Relaxed point defects in LiInS2 (R-3m)

Each is one defect in a periodic cell, named by the atoms that it adds and removes. Nearby atoms may have rearranged, and its site needn't be the most stable one. Unless it was free, the lattice is the bulk crystal's, which may come from another functional.

One S vacancy (In16Li16S31), relaxed in r2SCAN+rVV10:
63
Lattice="7.4702 -4.3129 -6.1342 0 8.6259 -6.1342 14.9405 8.6259 -6.1342" pbc="T T T"
Li 22.344 12.905 -18.358
S 18.679 10.789 -16.808
In 14.951 8.637 -15.325
In 18.703 8.703 -15.335
In 16.885 11.853 -15.335
S 11.208 6.475 -13.797
S 16.803 9.706 -13.81
Li 18.672 10.785 -12.268
Li 14.946 4.304 -12.236
Li 13.075 7.554 -12.236
Li 16.822 7.558 -12.249
Li 11.197 10.799 -12.236
Li 14.953 10.796 -12.249
Li 18.765 4.263 -12.149
Li 13.07 14.126 -12.149
S 14.929 2.143 -10.7
S 7.493 2.156 -10.685
S 11.228 2.165 -10.677
S 5.61 5.418 -10.685
S 9.297 5.372 -10.664
S 13.05 5.385 -10.668
S 16.804 5.394 -10.693
S 7.485 8.648 -10.677
S 11.185 8.616 -10.668
S 14.928 8.623 -10.679
S 9.317 11.865 -10.7
S 13.069 11.863 -10.693
In 9.359 3.193 -9.251
In 7.441 6.516 -9.251
In 7.444 0.028 -9.186
In 11.209 -0.007 -9.179
In 13.092 3.237 -9.164
In 3.742 6.44 -9.186
In 11.191 6.466 -9.172
In 14.945 6.465 -9.183
In 5.594 9.718 -9.179
In 9.346 9.726 -9.164
In 13.068 9.717 -9.183
In 6.191 3.579 -8.587
S 9.323 1.119 -7.675
S 13.061 1.076 -7.684
S 11.112 4.301 -7.692
S 14.954 4.304 -7.7
S 5.627 7.522 -7.675
S 9.277 7.479 -7.692
S 13.058 7.544 -7.686
S 16.813 7.55 -7.687
S 7.458 10.78 -7.684
S 11.201 10.805 -7.7
S 14.941 10.793 -7.687
S 5.631 1.096 -7.644
S 3.76 4.336 -7.644
Li 5.599 -1.082 -6.103
Li 9.329 -1.068 -6.13
Li 1.858 5.397 -6.103
Li 3.736 8.62 -6.13
Li 7.507 1.988 -6.015
Li 5.471 5.514 -6.015
Li 9.541 5.513 -5.973
S 5.615 3.247 -4.568
S 3.739 0.009 -4.523
S 1.873 3.24 -4.523
In 1.858 1.077 -3.04
